Relaxed surfaces of Sc2O2Te (P63/mmc)

Miller indices refer to the conventional cell with roughly a = 3.7 Å, c = 14.0 Å. A slab's termination, or an adsorbate's site, needn't be the most stable one. Unless it was free, the lattice is the bulk crystal's, which may come from another functional.

A (10-10) slab (16 O, 16 Sc and 8 Te atoms), relaxed in r2SCAN+rVV10:
40
Lattice="3.6557 0 0 0 13.5764 0 0 0 27.5638" pbc="T T F"
Te 0 3.394 7.205
Sc 1.828 1.52 8.719
Sc 1.828 5.268 8.719
O 1.828 7.287 8.677
O 1.828 13.078 8.677
Sc 0 7.815 9.524
Sc 0 12.549 9.524
O 0 1.044 9.734
O 0 5.745 9.734
Te 1.828 10.182 10.123
Te 1.828 3.394 10.853
O 0 7.558 11.65
O 0 12.807 11.65
Sc 0 1.333 11.803
Sc 0 5.455 11.803
Sc 1.828 8.052 12.634
Sc 1.828 12.312 12.634
O 1.828 0.833 12.802
O 1.828 5.955 12.802
Te 0 10.182 13.541
Te 0 3.394 14.023
O 1.828 7.622 14.762
O 1.828 12.743 14.762
Sc 1.828 1.264 14.929
Sc 1.828 5.524 14.929
Sc 0 8.121 15.761
Sc 0 12.243 15.761
O 0 0.769 15.914
O 0 6.019 15.914
Te 1.828 10.182 16.711
Te 1.828 3.394 17.441
O 0 7.832 17.83
O 0 12.533 17.83
Sc 0 1.027 18.04
Sc 0 5.761 18.04
Sc 1.828 8.308 18.845
Sc 1.828 12.056 18.845
O 1.828 0.499 18.886
O 1.828 6.289 18.886
Te 0 10.182 20.358

A (10-10) slab (16 O, 16 Sc and 8 Te atoms), relaxed in r2SCAN+rVV10 with the first 14 atoms held:
40
Lattice="3.6557 0 0 0 13.5764 0 0 0 26.5085" pbc="T T F"
Sc 0 1.285 11.671
Sc 0 5.503 11.671
O 0 7.604 11.671
O 0 12.761 11.671
O 1.828 0.816 12.727
O 1.828 5.972 12.727
Sc 1.828 8.073 12.727
Sc 1.828 12.292 12.727
Te 0 3.394 13.782
Te 0 10.182 13.782
Sc 1.828 1.285 14.837
Sc 1.828 5.503 14.837
O 1.828 7.604 14.837
O 1.828 12.761 14.837
Te 0 3.394 7.064
Te 0 10.182 7.33
Sc 1.828 1.395 8.659
Sc 1.828 5.393 8.659
O 1.828 7.37 8.69
O 1.828 12.994 8.69
Sc 0 7.993 9.409
Sc 0 12.371 9.409
O 0 0.98 9.645
O 0 5.809 9.645
Te 1.828 10.182 10.565
Te 1.828 3.394 10.698
Sc 0 8.093 15.818
Sc 0 12.272 15.818
O 0 0.802 15.895
O 0 5.986 15.895
Te 1.828 10.182 16.983
Te 1.828 3.394 17.199
Sc 0 1.204 17.941
Sc 0 5.584 17.941
O 0 7.712 17.963
O 0 12.652 17.963
O 1.828 0.738 18.836
O 1.828 6.051 18.836
Sc 1.828 8.012 18.796
Sc 1.828 12.353 18.796

A (21-30) slab (36 O, 36 Sc and 18 Te atoms), relaxed in r2SCAN+rVV10:
90
Lattice="9.6721 0 0 0 13.5764 0 0 0 25.6695" pbc="T T F"
Te 0.413 3.394 6.933
Te 5.874 10.182 7.795
Sc 2.102 1.307 8.139
Sc 2.102 5.481 8.139
O 1.994 7.497 8.076
O 1.994 12.867 8.076
Te 6.371 3.394 8.248
O 4.044 0.809 8.43
O 4.044 5.979 8.43
Sc 3.979 8.003 8.456
Sc 3.979 12.362 8.456
Sc 8.338 1.436 9.234
Sc 8.338 5.352 9.234
O 8.35 7.369 9.173
O 8.35 12.996 9.173
Sc 0.628 7.904 9.5
Sc 0.628 12.461 9.5
O 0.716 0.982 9.637
O 0.716 5.806 9.637
Te 2.598 10.182 9.7
Te 2.843 3.394 9.943
Sc 4.893 1.351 10.2
Sc 4.893 5.437 10.2
O 4.854 7.591 10.293
O 4.854 12.774 10.293
Sc 6.933 7.992 10.522
Sc 6.933 12.372 10.522
O 6.901 0.909 10.698
O 6.901 5.879 10.698
Te 8.884 10.182 10.741
Te 9.024 3.394 11.203
O 1.374 7.564 11.479
O 1.374 12.801 11.479
Sc 1.427 1.331 11.591
Sc 1.427 5.457 11.591
O 3.468 0.836 11.87
O 3.468 5.953 11.87
Sc 3.441 8.054 11.85
Sc 3.441 12.31 11.85
Te 5.495 10.182 12.033
Te 5.574 3.394 12.301
O 7.611 7.607 12.548
O 7.611 12.757 12.548
Sc 7.606 1.278 12.686
Sc 7.606 5.51 12.686
Sc 9.666 8.066 12.984
Sc 9.666 12.299 12.984
O 9.661 0.819 13.122
O 9.661 5.969 13.122
Te 2.026 10.182 13.368
Te 2.104 3.394 13.636
Sc 4.158 1.266 13.819
Sc 4.158 5.522 13.819
O 4.132 7.624 13.8
O 4.132 12.741 13.8
Sc 6.173 8.12 14.079
Sc 6.173 12.245 14.079
O 6.225 0.776 14.19
O 6.225 6.013 14.19
Te 8.248 10.182 14.466
Te 8.387 3.394 14.929
O 0.699 7.697 14.971
O 0.699 12.668 14.971
Sc 0.667 1.204 15.148
Sc 0.667 5.584 15.148
O 2.745 0.803 15.377
O 2.745 5.986 15.377
Sc 2.706 8.139 15.47
Sc 2.706 12.225 15.47
Te 4.757 10.182 15.727
Te 5.001 3.394 15.97
O 6.884 7.77 16.033
O 6.884 12.594 16.033
Sc 6.972 1.116 16.169
Sc 6.972 5.672 16.169
Sc 8.934 8.224 16.435
Sc 8.934 12.141 16.435
O 8.922 0.58 16.496
O 8.922 6.208 16.496
Sc 3.621 1.215 17.214
Sc 3.621 5.573 17.214
O 3.556 7.598 17.239
O 3.556 12.767 17.239
Te 1.228 10.182 17.422
Sc 5.497 8.096 17.53
Sc 5.497 12.269 17.53
O 5.605 0.709 17.594
O 5.605 6.079 17.594
Te 1.726 3.394 17.875
Te 7.186 10.182 18.737
